Relaxed structures from a DFT study of SF4 adsorbed on Si(100)-(2×1), with one Cl on each dimer atom

They can include metastable forms and reference structures, such as a clean host or a free molecule. Learned potentials proposed many of the starting structures, and made any amorphous part.

A slab (Cl8F4H16SSi56), relaxed in r2SCAN+rVV10 with the first 32 atoms held:
85
Lattice="10.8715 0 0 0 10.8715 0 0 0 32" pbc="T T F"
H 0.805 0.805 5.004
H 6.24 0.804 5
H 1.913 1.913 5.004
H 7.35 1.914 5
H 3.523 3.523 5.004
H 8.958 3.522 5
H 4.63 4.63 5.004
H 10.068 4.632 5
H 0.804 6.24 5
H 6.241 6.241 5.004
H 7.348 7.348 5.004
H 1.914 7.35 5
H 3.522 8.958 5
H 8.959 8.959 5.004
H 4.632 10.068 5
H 10.066 10.066 5.004
Si 0 0 5.927
Si 5.436 0 5.927
Si 2.718 2.718 5.927
Si 8.154 2.718 5.927
Si 0 5.436 5.927
Si 5.436 5.436 5.927
Si 2.718 8.154 5.927
Si 8.154 8.154 5.927
Si 4.077 1.359 7.286
Si 9.513 1.359 7.286
Si 1.359 4.077 7.286
Si 6.795 4.077 7.286
Si 4.077 6.795 7.286
Si 9.513 6.795 7.286
Si 1.359 9.513 7.286
Si 6.795 9.513 7.286
Si 8.132 0.022 8.643
Si 5.458 2.696 8.643
Si 10.85 2.74 8.643
Si 8.176 5.414 8.643
Si 2.696 5.458 8.643
Si 0.022 8.132 8.643
Si 5.414 8.176 8.643
Si 2.74 10.85 8.643
Si 1.359 1.359 9.922
Si 4.077 4.077 9.922
Si 6.795 6.795 9.922
Si 9.513 9.513 9.922
Si 6.795 1.359 10.077
Si 9.513 4.077 10.077
Si 1.359 6.795 10.077
Si 4.077 9.513 10.077
Si 0 0 11.245
Si 2.718 2.718 11.244
Si 5.436 5.436 11.243
Si 8.154 8.154 11.244
Si 5.436 0.001 11.473
Si 8.155 2.717 11.474
Si 0 5.436 11.473
Si 2.717 8.155 11.474
Si 9.579 1.293 12.726
Si 4.01 1.424 12.724
Si 1.423 4.01 12.724
Si 6.729 4.142 12.723
Si 4.142 6.73 12.723
Si 9.45 6.862 12.724
Si 6.862 9.45 12.724
Si 1.293 9.579 12.726
Si 2.215 0.503 13.941
Si 0.503 2.215 13.941
Si 4.931 3.221 13.935
Si 3.221 4.932 13.935
Si 7.651 5.941 13.932
Si 5.941 7.651 13.933
Si 10.369 8.658 13.941
Si 8.657 10.369 13.941
Cl 2.716 0.004 15.872
Cl 0.004 2.716 15.873
Cl 5.43 2.73 15.872
Cl 2.729 5.43 15.872
Cl 8.133 5.45 15.874
Cl 5.45 8.133 15.875
Cl 10.866 8.157 15.873
Cl 8.157 10.867 15.873
S 5.461 5.462 18.412
F 6.655 4.303 18.534
F 4.293 6.646 18.534
F 6.424 6.433 19.168
F 4.745 4.74 19.599

A slab (Cl8F4H16SSi56), relaxed in r2SCAN+rVV10 with the first 32 atoms held:
85
Lattice="10.8715 0 0 0 10.8715 0 0 0 32" pbc="T T F"
H 0.805 0.805 5.004
H 6.24 0.804 5
H 1.913 1.913 5.004
H 7.35 1.914 5
H 3.523 3.523 5.004
H 8.958 3.522 5
H 4.63 4.63 5.004
H 10.068 4.632 5
H 0.804 6.24 5
H 6.241 6.241 5.004
H 7.348 7.348 5.004
H 1.914 7.35 5
H 3.522 8.958 5
H 8.959 8.959 5.004
H 4.632 10.068 5
H 10.066 10.066 5.004
Si 0 0 5.927
Si 5.436 0 5.927
Si 2.718 2.718 5.927
Si 8.154 2.718 5.927
Si 0 5.436 5.927
Si 5.436 5.436 5.927
Si 2.718 8.154 5.927
Si 8.154 8.154 5.927
Si 4.077 1.359 7.286
Si 9.513 1.359 7.286
Si 1.359 4.077 7.286
Si 6.795 4.077 7.286
Si 4.077 6.795 7.286
Si 9.513 6.795 7.286
Si 1.359 9.513 7.286
Si 6.795 9.513 7.286
Si 8.132 0.022 8.643
Si 5.458 2.696 8.643
Si 10.85 2.74 8.643
Si 8.176 5.414 8.643
Si 2.696 5.457 8.643
Si 0.022 8.132 8.643
Si 5.415 8.175 8.643
Si 2.74 10.85 8.643
Si 1.359 1.359 9.922
Si 4.077 4.077 9.922
Si 6.795 6.795 9.922
Si 9.512 9.512 9.922
Si 6.795 1.359 10.077
Si 9.513 4.077 10.077
Si 1.359 6.795 10.077
Si 4.077 9.513 10.077
Si 0 0 11.244
Si 2.718 2.718 11.243
Si 5.436 5.436 11.244
Si 8.154 8.153 11.245
Si 8.155 2.718 11.473
Si 0 5.436 11.474
Si 2.718 8.154 11.473
Si 5.437 10.87 11.474
Si 9.578 1.292 12.725
Si 4.012 1.423 12.723
Si 1.424 4.011 12.724
Si 6.732 4.144 12.724
Si 4.144 6.731 12.724
Si 9.447 6.86 12.726
Si 6.861 9.447 12.726
Si 1.292 9.576 12.724
Si 2.214 0.502 13.934
Si 0.504 2.213 13.935
Si 4.933 3.222 13.932
Si 3.224 4.932 13.933
Si 7.651 5.939 13.941
Si 5.94 7.65 13.941
Si 10.369 8.656 13.94
Si 8.657 10.368 13.941
Cl 2.715 0.009 15.871
Cl 0.014 2.71 15.873
Cl 5.416 2.73 15.874
Cl 2.734 5.413 15.875
Cl 8.149 5.438 15.873
Cl 5.44 8.147 15.874
Cl -0.001 8.157 15.872
Cl 8.158 10.869 15.873
S 2.757 2.731 18.414
F 3.943 1.563 18.531
F 1.6 3.925 18.54
F 3.736 3.699 19.152
F 2.049 2.023 19.614

A slab (Cl8F4H16SSi56), relaxed in r2SCAN+rVV10 with the first 32 atoms held:
85
Lattice="10.8715 0 0 0 10.8715 0 0 0 32" pbc="T T F"
H 0.805 0.805 5.004
H 6.24 0.804 5
H 1.913 1.913 5.004
H 7.35 1.914 5
H 3.523 3.523 5.004
H 8.958 3.522 5
H 4.63 4.63 5.004
H 10.068 4.632 5
H 0.804 6.24 5
H 6.241 6.241 5.004
H 7.348 7.348 5.004
H 1.914 7.35 5
H 3.522 8.958 5
H 8.959 8.959 5.004
H 4.632 10.068 5
H 10.066 10.066 5.004
Si 0 0 5.927
Si 5.436 0 5.927
Si 2.718 2.718 5.927
Si 8.154 2.718 5.927
Si 0 5.436 5.927
Si 5.436 5.436 5.927
Si 2.718 8.154 5.927
Si 8.154 8.154 5.927
Si 4.077 1.359 7.286
Si 9.513 1.359 7.286
Si 1.359 4.077 7.286
Si 6.795 4.077 7.286
Si 4.077 6.795 7.286
Si 9.513 6.795 7.286
Si 1.359 9.513 7.286
Si 6.795 9.513 7.286
Si 8.132 0.022 8.643
Si 5.458 2.696 8.643
Si 10.85 2.74 8.643
Si 8.176 5.414 8.643
Si 2.696 5.458 8.643
Si 0.022 8.132 8.643
Si 5.415 8.176 8.643
Si 2.74 10.85 8.643
Si 1.359 1.359 9.922
Si 4.077 4.077 9.922
Si 6.795 6.795 9.922
Si 9.513 9.512 9.922
Si 6.795 1.359 10.077
Si 9.513 4.077 10.077
Si 1.359 6.795 10.077
Si 4.077 9.513 10.077
Si 0 0 11.243
Si 2.719 2.717 11.244
Si 5.436 5.436 11.243
Si 8.154 8.154 11.245
Si 5.436 0 11.474
Si 8.154 2.718 11.473
Si 0 5.436 11.474
Si 2.719 8.154 11.473
Si 9.579 1.293 12.724
Si 4.012 1.424 12.725
Si 1.425 4.011 12.724
Si 6.729 4.142 12.723
Si 4.143 6.729 12.724
Si 9.448 6.86 12.726
Si 6.861 9.447 12.726
Si 1.294 9.579 12.723
Si 2.216 0.502 13.939
Si 0.506 2.213 13.935
Si 4.934 3.22 13.939
Si 3.223 4.931 13.935
Si 7.649 5.939 13.936
Si 5.939 7.651 13.94
Si 10.369 8.659 13.936
Si 8.657 10.369 13.94
Cl 2.71 0.008 15.874
Cl 5.429 2.727 15.874
Cl 10.868 2.705 15.87
Cl 2.731 5.44 15.87
Cl 8.141 5.424 15.869
Cl 5.443 8.143 15.875
Cl 0.012 8.167 15.869
Cl 8.165 10.865 15.875
S 0.022 5.412 18.326
F 9.737 4.215 18.44
F 1.219 6.569 18.439
F 1.036 4.399 18.945
F 10.263 6.043 19.608

A slab (Cl8F4H16SSi56), relaxed in r2SCAN+rVV10 with the first 32 atoms held:
85
Lattice="10.8715 0 0 0 10.8715 0 0 0 32" pbc="T T F"
H 0.805 0.805 5.004
H 6.24 0.804 5
H 1.913 1.913 5.004
H 7.35 1.914 5
H 3.523 3.523 5.004
H 8.958 3.522 5
H 4.63 4.63 5.004
H 10.068 4.632 5
H 0.804 6.24 5
H 6.241 6.241 5.004
H 7.348 7.348 5.004
H 1.914 7.35 5
H 3.522 8.958 5
H 8.959 8.959 5.004
H 4.632 10.068 5
H 10.066 10.066 5.004
Si 0 0 5.927
Si 5.436 0 5.927
Si 2.718 2.718 5.927
Si 8.154 2.718 5.927
Si 0 5.436 5.927
Si 5.436 5.436 5.927
Si 2.718 8.154 5.927
Si 8.154 8.154 5.927
Si 4.077 1.359 7.286
Si 9.513 1.359 7.286
Si 1.359 4.077 7.286
Si 6.795 4.077 7.286
Si 4.077 6.795 7.286
Si 9.513 6.795 7.286
Si 1.359 9.513 7.286
Si 6.795 9.513 7.286
Si 8.132 0.022 8.643
Si 5.458 2.696 8.643
Si 10.85 2.74 8.643
Si 8.176 5.414 8.643
Si 2.696 5.458 8.643
Si 0.022 8.132 8.643
Si 5.414 8.176 8.643
Si 2.74 10.85 8.643
Si 1.359 1.359 9.922
Si 4.077 4.077 9.922
Si 6.795 6.795 9.922
Si 9.512 9.512 9.922
Si 6.795 1.359 10.077
Si 9.513 4.077 10.077
Si 1.359 6.795 10.077
Si 4.077 9.513 10.077
Si 0 -0.001 11.244
Si 2.718 2.718 11.244
Si 5.436 5.436 11.244
Si 8.154 8.154 11.245
Si 5.437 -0.001 11.474
Si 8.153 2.718 11.473
Si -0.001 5.437 11.474
Si 2.718 8.154 11.473
Si 9.576 1.292 12.724
Si 4.012 1.424 12.724
Si 1.424 4.012 12.724
Si 6.731 4.144 12.725
Si 4.144 6.731 12.724
Si 9.447 6.861 12.727
Si 6.861 9.447 12.726
Si 1.292 9.576 12.725
Si 2.213 0.503 13.934
Si 0.503 2.213 13.933
Si 4.933 3.223 13.935
Si 3.223 4.933 13.934
Si 7.651 5.939 13.941
Si 5.939 7.651 13.941
Si 10.368 8.657 13.941
Si 8.657 10.368 13.941
Cl 2.705 0.02 15.876
Cl 0.015 2.707 15.873
Cl 5.42 2.728 15.874
Cl 2.726 5.424 15.873
Cl 8.149 5.439 15.873
Cl 5.438 8.149 15.873
Cl 10.868 8.159 15.874
Cl 8.159 10.869 15.873
S 2.692 2.724 18.408
F 3.869 1.549 18.534
F 1.506 3.89 18.53
F 1.794 1.819 19.311
F 3.495 3.537 19.474

A slab (Cl8F4H16SSi56), relaxed in r2SCAN+rVV10 with the first 32 atoms held:
85
Lattice="10.8715 0 0 0 10.8715 0 0 0 32" pbc="T T F"
H 0.805 0.805 5.004
H 6.24 0.804 5
H 1.913 1.913 5.004
H 7.35 1.914 5
H 3.523 3.523 5.004
H 8.958 3.522 5
H 4.63 4.63 5.004
H 10.068 4.632 5
H 0.804 6.24 5
H 6.241 6.241 5.004
H 7.348 7.348 5.004
H 1.914 7.35 5
H 3.522 8.958 5
H 8.959 8.959 5.004
H 4.632 10.068 5
H 10.066 10.066 5.004
Si 0 0 5.927
Si 5.436 0 5.927
Si 2.718 2.718 5.927
Si 8.154 2.718 5.927
Si 0 5.436 5.927
Si 5.436 5.436 5.927
Si 2.718 8.154 5.927
Si 8.154 8.154 5.927
Si 4.077 1.359 7.286
Si 9.513 1.359 7.286
Si 1.359 4.077 7.286
Si 6.795 4.077 7.286
Si 4.077 6.795 7.286
Si 9.513 6.795 7.286
Si 1.359 9.513 7.286
Si 6.795 9.513 7.286
Si 2.69 0.004 8.617
Si 8.142 0.024 8.649
Si 5.482 2.688 8.645
Si 2.699 5.46 8.64
Si 5.428 8.162 8.621
Si 10.843 2.738 8.653
Si 8.183 5.399 8.667
Si 0.017 8.142 8.65
Si 4.106 4.086 9.9
Si 6.814 6.814 9.938
Si 9.538 9.549 9.95
Si 1.333 1.365 9.959
Si 4.017 9.49 9.955
Si 6.824 1.355 10.101
Si 9.495 4.021 10.127
Si 1.342 6.785 10.072
Si 2.725 2.758 11.213
Si 5.486 5.41 11.241
Si 5.307 -0.001 11.311
Si 8.159 8.217 11.268
Si 0.019 10.865 11.345
Si 2.754 8.142 11.414
Si 10.839 5.44 11.47
Si 8.211 2.614 11.616
Si 6.597 9.409 12.576
Si 4.027 1.455 12.662
Si 1.44 4.046 12.692
Si 4.152 6.71 12.666
Si 9.45 6.908 12.723
Si 1.426 9.574 12.717
Si 6.785 4.142 12.761
Si 9.673 1.181 12.987
F 7.232 10.598 13.522
Si 2.317 0.523 13.949
Si 4.925 3.255 13.893
Si 3.233 4.951 13.893
Si 5.889 7.628 13.931
Si 0.625 2.275 13.975
Si 7.66 5.986 13.96
Si 10.651 8.499 13.963
Si 9.398 10.329 14.848
F 8.068 2.385 15.298
F 8.257 9.318 15.46
Cl 0.535 7.466 15.582
S 7.655 0.943 15.823
Cl 0.238 3.099 15.83
Cl 5.353 8.177 15.836
Cl 3.072 10.869 15.791
Cl 5.168 2.896 15.917
Cl 2.973 5.393 15.882
Cl 8.12 5.562 15.92
Cl 10.642 10.741 16.448
F 8.015 1.173 17.339

A slab (Cl8F4H16SSi56), relaxed in r2SCAN+rVV10 with the first 32 atoms held:
85
Lattice="10.8715 0 0 0 10.8715 0 0 0 32" pbc="T T F"
H 0.805 0.805 5.004
H 6.24 0.804 5
H 1.913 1.913 5.004
H 7.35 1.914 5
H 3.523 3.523 5.004
H 8.958 3.522 5
H 4.63 4.63 5.004
H 10.068 4.632 5
H 0.804 6.24 5
H 6.241 6.241 5.004
H 7.348 7.348 5.004
H 1.914 7.35 5
H 3.522 8.958 5
H 8.959 8.959 5.004
H 4.632 10.068 5
H 10.066 10.066 5.004
Si 0 0 5.927
Si 5.436 0 5.927
Si 2.718 2.718 5.927
Si 8.154 2.718 5.927
Si 0 5.436 5.927
Si 5.436 5.436 5.927
Si 2.718 8.154 5.927
Si 8.154 8.154 5.927
Si 4.077 1.359 7.286
Si 9.513 1.359 7.286
Si 1.359 4.077 7.286
Si 6.795 4.077 7.286
Si 4.077 6.795 7.286
Si 9.513 6.795 7.286
Si 1.359 9.513 7.286
Si 6.795 9.513 7.286
Si 8.132 0.024 8.646
Si 10.854 2.727 8.633
Si 8.167 5.431 8.645
Si 2.701 5.454 8.64
Si 0.025 8.129 8.648
Si 5.424 8.173 8.634
Si 2.721 10.859 8.644
Si 5.462 2.693 8.652
Si 4.078 4.081 9.928
Si 6.802 6.821 9.95
Si 9.515 9.515 9.926
Si 1.334 1.353 9.952
Si 9.513 4.068 10.034
Si 4.078 9.511 10.036
Si 6.803 1.354 10.091
Si 1.367 6.786 10.077
Si 2.704 2.726 11.247
Si 5.434 5.451 11.252
Si 8.181 8.18 11.285
Si 10.849 10.847 11.293
Si 0.009 5.385 11.437
Si 2.756 8.146 11.444
Si 5.413 10.847 11.448
Si 8.182 2.739 11.459
Si 4.011 1.432 12.694
Si 6.729 4.146 12.708
Si 4.139 6.727 12.749
Si 9.454 6.779 12.677
Si 6.82 9.429 12.744
Si 1.364 9.572 12.7
Si 9.6 1.327 12.76
Si 1.426 4.01 12.755
F 6.799 1.36 13.841
Si 2.259 0.496 13.942
Si 4.93 3.226 13.917
Si 7.656 5.918 13.941
Si 10.73 8.276 13.926
Si 7.933 0.21 14.003
Si 0.54 2.202 13.98
Si 3.24 4.915 13.957
Si 5.94 7.625 13.969
F 9.626 9.305 14.514
Cl 0.72 7.415 15.545
Cl 2.866 10.85 15.836
Cl 0.049 2.683 15.926
Cl 5.342 2.834 15.895
Cl 8.203 5.436 15.865
Cl 5.467 8.111 15.909
Cl 2.942 5.216 15.971
Cl 7.976 0.123 16.052
S 10.627 10.406 17.494
F 9.839 9.033 17.751
F 1.078 10.034 18.322
